Relaxed structures from a DFT study of MoF6 adsorbed on Mo(110) precovered with 10.7 F per nm²

They can include metastable forms and reference structures, such as a clean host or a free molecule. Learned potentials proposed many of the starting structures, and made any amorphous part.

A slab (F18Mo65, net moment 1.5 μB), relaxed in rev-vdW-DF2 with the first 32 atoms held:
83
Lattice="10.9074 0 0 -3.6358 10.2836 0 0 0 25" pbc="T T F"
Mo 0 0 6
Mo 2.727 0 6
Mo 5.454 0 6
Mo 8.181 0 6
Mo -0.909 2.571 6
Mo 1.818 2.571 6
Mo 4.545 2.571 6
Mo 7.272 2.571 6
Mo -1.818 5.142 6
Mo 0.909 5.142 6
Mo 3.636 5.142 6
Mo 6.363 5.142 6
Mo -2.727 7.713 6
Mo 0 7.713 6
Mo 2.727 7.713 6
Mo 5.454 7.713 6
Mo 0.909 1.285 8.226
Mo 3.636 1.285 8.226
Mo 6.363 1.285 8.226
Mo 9.089 1.285 8.226
Mo 0 3.856 8.226
Mo 2.727 3.856 8.226
Mo 5.454 3.856 8.226
Mo 8.181 3.856 8.226
Mo -0.909 6.427 8.226
Mo 1.818 6.427 8.226
Mo 4.545 6.427 8.226
Mo 7.272 6.427 8.226
Mo -1.818 8.998 8.226
Mo 0.909 8.998 8.226
Mo 3.636 8.998 8.226
Mo 6.363 8.998 8.226
Mo 4.544 2.571 10.41
Mo 9.987 2.559 10.413
Mo 3.633 5.136 10.441
Mo 9.087 5.139 10.418
Mo -2.73 7.72 10.41
Mo 2.746 7.691 10.419
Mo 7.259 10.281 10.438
Mo 2.73 0.001 10.488
Mo 1.806 2.557 10.471
Mo 7.266 2.568 10.542
Mo 0.911 5.141 10.492
Mo 6.371 5.139 10.524
Mo 0.024 7.689 10.481
Mo 5.481 7.709 10.52
Mo 1.81 10.257 10.452
Mo 4.559 10.277 10.524
Mo 3.68 1.19 12.628
Mo 0.868 1.403 12.605
Mo 6.248 1.362 12.615
Mo 2.898 3.753 12.555
Mo -0.076 3.886 12.64
Mo 4.488 6.433 12.641
Mo -0.918 6.502 12.588
Mo 3.565 8.958 12.626
Mo -1.859 9.052 12.595
Mo 9.213 1.288 12.725
Mo 5.37 3.864 12.702
Mo 8.332 3.859 12.676
Mo 7.456 6.445 12.715
Mo 1.098 8.846 12.668
Mo 1.927 6.437 12.763
Mo 6.564 8.975 12.765
F 7.369 0.27 14.01
F 2.054 0.413 14.036
F 0.273 5.507 14.035
F 4.677 8.009 14.093
F -0.719 8.085 14.084
F 4.592 0.054 14.181
F 0.557 2.724 14.239
F 7.536 4.987 14.227
F 9.89 0.036 14.306
F 8.694 2.551 14.284
F 5.959 2.651 14.268
F 7.162 7.668 14.352
F 4.957 5.261 14.456
F 2.856 3.853 14.714
F 2.507 6.392 14.824
Mo 3.555 5.127 16.074
F 4.4 6.619 16.717
F 4.516 3.802 16.955
F 2.111 4.878 17.201

A slab (F18Mo65, net moment 1.6 μB), relaxed in rev-vdW-DF2 with the first 32 atoms held:
83
Lattice="10.9074 0 0 -3.6358 10.2836 0 0 0 25" pbc="T T F"
Mo 0 0 6
Mo 2.727 0 6
Mo 5.454 0 6
Mo 8.181 0 6
Mo -0.909 2.571 6
Mo 1.818 2.571 6
Mo 4.545 2.571 6
Mo 7.272 2.571 6
Mo -1.818 5.142 6
Mo 0.909 5.142 6
Mo 3.636 5.142 6
Mo 6.363 5.142 6
Mo -2.727 7.713 6
Mo 0 7.713 6
Mo 2.727 7.713 6
Mo 5.454 7.713 6
Mo 0.909 1.285 8.226
Mo 3.636 1.285 8.226
Mo 6.363 1.285 8.226
Mo 9.089 1.285 8.226
Mo 0 3.856 8.226
Mo 2.727 3.856 8.226
Mo 5.454 3.856 8.226
Mo 8.181 3.856 8.226
Mo -0.909 6.427 8.226
Mo 1.818 6.427 8.226
Mo 4.545 6.427 8.226
Mo 7.272 6.427 8.226
Mo -1.818 8.998 8.226
Mo 0.909 8.998 8.226
Mo 3.636 8.998 8.226
Mo 6.363 8.998 8.226
Mo 0.009 0.006 10.403
Mo 2.74 0.016 10.416
Mo 5.456 0.018 10.44
Mo 8.191 0.01 10.42
Mo 0.918 5.144 10.409
Mo 6.368 5.164 10.429
Mo -0.901 2.568 10.476
Mo 1.834 2.564 10.487
Mo 4.559 2.553 10.535
Mo 7.293 2.563 10.527
Mo 3.634 5.139 10.455
Mo -1.784 5.162 10.458
Mo -2.714 7.716 10.517
Mo 0.019 7.717 10.49
Mo 2.75 7.69 10.502
Mo 5.482 7.691 10.509
Mo 0.937 1.149 12.521
Mo 2.616 3.825 12.569
Mo 5.473 3.923 12.59
Mo 8.126 3.885 12.591
Mo 1.879 6.343 12.639
Mo -1.842 9.03 12.603
Mo 0.822 9.029 12.598
Mo 3.557 9.011 12.6
Mo 6.276 9.052 12.614
Mo 9.147 1.119 12.712
Mo 0.021 3.903 12.685
Mo -0.752 6.25 12.688
Mo 6.427 1.063 12.79
Mo 4.721 6.293 12.756
Mo 7.356 6.271 12.796
Mo 3.674 1.12 12.87
F 9.46 3.087 14.017
F 4.029 3.194 13.991
F -0.56 8.182 14.046
F 2.11 8.179 14.027
F 7.633 8.318 14.039
F 6.741 3.219 14.082
F 4.864 8.35 14.086
F 3.22 5.89 14.212
F 7.911 0.936 14.343
F -2.063 6.031 14.31
F 5.17 0.944 14.389
F 6.048 6.084 14.397
F 1.262 3.631 14.489
F 0.228 1.216 14.595
F 2.685 1.104 14.786
Mo 1.367 2.116 16.006
F 2.805 3.05 16.648
F -0.117 2.872 16.82
F 1.271 0.657 17.152

A slab (F18Mo65, net moment 1.4 μB), relaxed in rev-vdW-DF2 with the first 32 atoms held:
83
Lattice="10.9074 0 0 -3.6358 10.2836 0 0 0 25" pbc="T T F"
Mo 0 0 6
Mo 2.727 0 6
Mo 5.454 0 6
Mo 8.181 0 6
Mo -0.909 2.571 6
Mo 1.818 2.571 6
Mo 4.545 2.571 6
Mo 7.272 2.571 6
Mo -1.818 5.142 6
Mo 0.909 5.142 6
Mo 3.636 5.142 6
Mo 6.363 5.142 6
Mo -2.727 7.713 6
Mo 0 7.713 6
Mo 2.727 7.713 6
Mo 5.454 7.713 6
Mo 0.909 1.285 8.226
Mo 3.636 1.285 8.226
Mo 6.363 1.285 8.226
Mo 9.089 1.285 8.226
Mo 0 3.856 8.226
Mo 2.727 3.856 8.226
Mo 5.454 3.856 8.226
Mo 8.181 3.856 8.226
Mo -0.909 6.427 8.226
Mo 1.818 6.427 8.226
Mo 4.545 6.427 8.226
Mo 7.272 6.427 8.226
Mo -1.818 8.998 8.226
Mo 0.909 8.998 8.226
Mo 3.636 8.998 8.226
Mo 6.363 8.998 8.226
Mo 2.756 0 10.422
Mo 5.454 0.013 10.417
Mo 8.201 0.008 10.444
Mo -1.81 5.136 10.425
Mo 0.913 5.144 10.418
Mo 6.362 5.145 10.424
Mo 3.635 5.16 10.425
Mo -3.618 10.264 10.396
Mo -0.898 2.564 10.463
Mo 1.821 2.577 10.452
Mo 4.539 2.582 10.474
Mo 7.276 2.565 10.489
Mo 5.463 7.705 10.53
Mo -2.706 7.697 10.553
Mo -0.001 7.708 10.558
Mo 2.726 7.726 10.553
Mo 0.965 1.182 12.52
Mo 9.229 1.146 12.65
Mo 6.393 1.272 12.627
Mo -0.039 3.842 12.635
Mo 2.602 3.848 12.62
Mo 5.366 3.878 12.566
Mo 8.105 3.879 12.598
Mo 3.757 1.198 12.662
Mo -0.848 6.219 12.744
Mo 1.855 6.296 12.662
Mo 4.646 6.342 12.699
Mo -1.859 9.08 12.698
Mo 3.54 9.093 12.656
Mo 6.346 9.08 12.655
Mo 0.87 9.161 12.745
Mo 7.353 6.231 12.763
F 9.413 3.002 14.038
F 6.657 3.07 14.03
F 4.934 8.47 14.088
F 7.784 0.783 14.179
F 4.026 3.882 14.17
F 3.235 6.417 14.223
F 7.646 8.656 14.207
F 6.008 6.165 14.321
F -2.143 6.322 14.341
F 0.564 6.488 14.265
F -0.546 8.804 14.261
F 2.214 8.898 14.287
F 1.331 3.684 14.469
F 0.76 1.222 14.658
F 3.31 1.453 14.721
Mo 1.844 2.228 15.989
F 3.044 3.449 16.623
F 0.308 2.741 16.902
F 2.061 0.758 17.085

A slab (F18Mo65, net moment 1.5 μB), relaxed in rev-vdW-DF2 with the first 32 atoms held:
83
Lattice="10.9074 0 0 -3.6358 10.2836 0 0 0 25" pbc="T T F"
Mo 0 0 6
Mo 2.727 0 6
Mo 5.454 0 6
Mo 8.181 0 6
Mo -0.909 2.571 6
Mo 1.818 2.571 6
Mo 4.545 2.571 6
Mo 7.272 2.571 6
Mo -1.818 5.142 6
Mo 0.909 5.142 6
Mo 3.636 5.142 6
Mo 6.363 5.142 6
Mo -2.727 7.713 6
Mo 0 7.713 6
Mo 2.727 7.713 6
Mo 5.454 7.713 6
Mo 0.909 1.285 8.226
Mo 3.636 1.285 8.226
Mo 6.363 1.285 8.226
Mo 9.089 1.285 8.226
Mo 0 3.856 8.226
Mo 2.727 3.856 8.226
Mo 5.454 3.856 8.226
Mo 8.181 3.856 8.226
Mo -0.909 6.427 8.226
Mo 1.818 6.427 8.226
Mo 4.545 6.427 8.226
Mo 7.272 6.427 8.226
Mo -1.818 8.998 8.226
Mo 0.909 8.998 8.226
Mo 3.636 8.998 8.226
Mo 6.363 8.998 8.226
Mo 10.888 0.003 10.415
Mo 4.55 2.553 10.446
Mo 9.987 2.566 10.43
Mo 3.619 5.14 10.425
Mo 9.073 5.14 10.416
Mo 8.171 7.717 10.416
Mo 1.832 10.274 10.4
Mo 1.813 2.565 10.476
Mo 7.294 2.564 10.534
Mo 0.924 5.125 10.505
Mo 6.38 5.129 10.522
Mo 0.027 7.693 10.486
Mo 2.729 7.681 10.459
Mo 5.473 7.71 10.524
Mo -0.896 10.269 10.46
Mo 4.557 10.271 10.557
Mo 3.784 1.09 12.602
Mo 0.898 1.351 12.601
Mo 2.833 3.758 12.621
Mo 5.378 3.895 12.57
Mo -0.054 3.953 12.591
Mo -0.948 6.468 12.571
Mo 0.989 8.914 12.626
Mo 3.566 9.043 12.618
Mo -1.887 9.108 12.566
Mo 6.224 1.211 12.687
Mo 9.298 1.303 12.743
Mo 4.494 6.4 12.651
Mo 7.46 6.426 12.743
Mo 8.339 3.874 12.765
Mo 2.029 6.272 12.843
Mo 6.542 9.006 12.769
F 6.502 2.861 13.999
F 1.101 2.973 14.038
F 4.677 7.994 14.046
F -0.7 8.134 13.995
F 2.179 0.491 14.067
F 0.157 5.536 14.093
F 7.065 0.147 14.236
F 1.817 7.864 14.245
F 8.973 2.582 14.332
F 7.844 5.122 14.347
F 7.164 7.701 14.338
F 6.107 10.278 14.339
F 5.145 5.319 14.442
F 3.601 3.175 14.611
F 2.619 5.498 14.895
Mo 3.952 4.622 16.072
F 5.404 3.6 16.529
F 4.171 6.161 17.081
F 2.685 3.983 17.266

A slab (F18Mo65, net moment 1.4 μB), relaxed in rev-vdW-DF2 with the first 32 atoms held:
83
Lattice="10.9074 0 0 -3.6358 10.2836 0 0 0 25" pbc="T T F"
Mo 0 0 6
Mo 2.727 0 6
Mo 5.454 0 6
Mo 8.181 0 6
Mo -0.909 2.571 6
Mo 1.818 2.571 6
Mo 4.545 2.571 6
Mo 7.272 2.571 6
Mo -1.818 5.142 6
Mo 0.909 5.142 6
Mo 3.636 5.142 6
Mo 6.363 5.142 6
Mo -2.727 7.713 6
Mo 0 7.713 6
Mo 2.727 7.713 6
Mo 5.454 7.713 6
Mo 0.909 1.285 8.226
Mo 3.636 1.285 8.226
Mo 6.363 1.285 8.226
Mo 9.089 1.285 8.226
Mo 0 3.856 8.226
Mo 2.727 3.856 8.226
Mo 5.454 3.856 8.226
Mo 8.181 3.856 8.226
Mo -0.909 6.427 8.226
Mo 1.818 6.427 8.226
Mo 4.545 6.427 8.226
Mo 7.272 6.427 8.226
Mo -1.818 8.998 8.226
Mo 0.909 8.998 8.226
Mo 3.636 8.998 8.226
Mo 6.363 8.998 8.226
Mo 1.802 2.571 10.449
Mo 3.634 5.138 10.41
Mo 6.374 5.14 10.446
Mo 4.571 10.277 10.418
Mo -0.908 2.569 10.492
Mo 4.55 2.566 10.461
Mo 7.263 2.577 10.476
Mo 0.913 5.124 10.467
Mo 9.091 5.132 10.465
Mo -2.712 7.721 10.466
Mo 0.015 7.714 10.479
Mo 2.743 7.722 10.478
Mo 5.471 7.726 10.482
Mo -3.618 10.281 10.509
Mo -0.891 10.264 10.474
Mo 1.851 10.259 10.47
Mo 3.621 1.244 12.533
Mo 6.521 1.137 12.629
Mo 1.052 1.292 12.649
Mo 9.066 1.27 12.6
Mo 2.778 3.772 12.632
Mo 5.323 3.843 12.598
Mo 1.911 6.341 12.558
Mo 4.625 6.343 12.561
Mo -0.835 6.414 12.629
Mo -0.001 3.935 12.714
Mo 8.192 3.944 12.659
Mo 7.326 6.416 12.652
Mo -1.756 8.945 12.692
Mo 1.017 8.932 12.741
Mo 6.334 8.915 12.702
Mo 3.67 9.04 12.754
F 10.404 0.476 14.014
F 6.559 2.866 13.991
F 4.905 0.625 14.075
F 9.347 2.861 14.064
F 1.239 3.014 14.138
F -0.494 8.088 14.143
F 7.634 8.106 14.148
F 2.138 0.305 14.153
F 7.722 5.21 14.297
F -0.395 5.253 14.305
F 2.357 8.595 14.309
F 5.009 8.889 14.324
F 3.949 3.865 14.539
F 2.126 5.974 14.665
F 4.653 6.305 14.703
Mo 3.525 5.332 16.019
F 2.28 4.135 16.629
F 4.991 4.798 17.03
F 3.297 6.827 17.081

A slab (F12Mo64), relaxed in rev-vdW-DF2 with the first 32 atoms held:
76
Lattice="10.9074 0 0 -3.6358 10.2836 0 0 0 25" pbc="T T F"
Mo 0 0 6
Mo 2.727 0 6
Mo 5.454 0 6
Mo 8.181 0 6
Mo -0.909 2.571 6
Mo 1.818 2.571 6
Mo 4.545 2.571 6
Mo 7.272 2.571 6
Mo -1.818 5.142 6
Mo 0.909 5.142 6
Mo 3.636 5.142 6
Mo 6.363 5.142 6
Mo -2.727 7.713 6
Mo 0 7.713 6
Mo 2.727 7.713 6
Mo 5.454 7.713 6
Mo 0.909 1.285 8.226
Mo 3.636 1.285 8.226
Mo 6.363 1.285 8.226
Mo 9.089 1.285 8.226
Mo 0 3.856 8.226
Mo 2.727 3.856 8.226
Mo 5.454 3.856 8.226
Mo 8.181 3.856 8.226
Mo -0.909 6.427 8.226
Mo 1.818 6.427 8.226
Mo 4.545 6.427 8.226
Mo 7.272 6.427 8.226
Mo -1.818 8.998 8.226
Mo 0.909 8.998 8.226
Mo 3.636 8.998 8.226
Mo 6.363 8.998 8.226
Mo -0.908 2.58 10.444
Mo 1.831 2.579 10.426
Mo 3.625 5.14 10.425
Mo 0.892 5.156 10.413
Mo 6.349 5.15 10.415
Mo 9.079 5.152 10.423
Mo -3.608 10.282 10.421
Mo -0.87 10.272 10.426
Mo 1.838 10.277 10.416
Mo 8.207 0.013 10.458
Mo 4.571 2.56 10.46
Mo 7.285 2.559 10.494
Mo 5.464 7.697 10.549
Mo -2.719 7.71 10.566
Mo -0.003 7.713 10.579
Mo 2.728 7.711 10.57
Mo 0.984 1.253 12.507
Mo 3.775 1.238 12.568
Mo 6.498 1.246 12.635
Mo -0.008 3.764 12.57
Mo 2.566 3.857 12.556
Mo 5.361 3.888 12.583
Mo 8.075 3.907 12.603
Mo 3.568 9.057 12.634
Mo 9.314 1.21 12.708
Mo 1.831 6.234 12.717
Mo -0.899 6.266 12.692
Mo 6.376 9.134 12.694
Mo 4.582 6.233 12.766
Mo 7.303 6.235 12.762
Mo -1.808 9.176 12.775
Mo 0.891 9.175 12.757
F 3.833 2.971 14.024
F 6.603 3.047 14.054
F 9.405 3.17 14.072
F 4.951 8.532 14.104
F 7.887 0.864 14.221
F 3.225 6.319 14.319
F -2.181 6.432 14.303
F 0.492 6.529 14.25
F 2.252 8.849 14.272
F 7.675 8.787 14.268
F -0.492 8.96 14.343
F 6.002 6.23 14.356
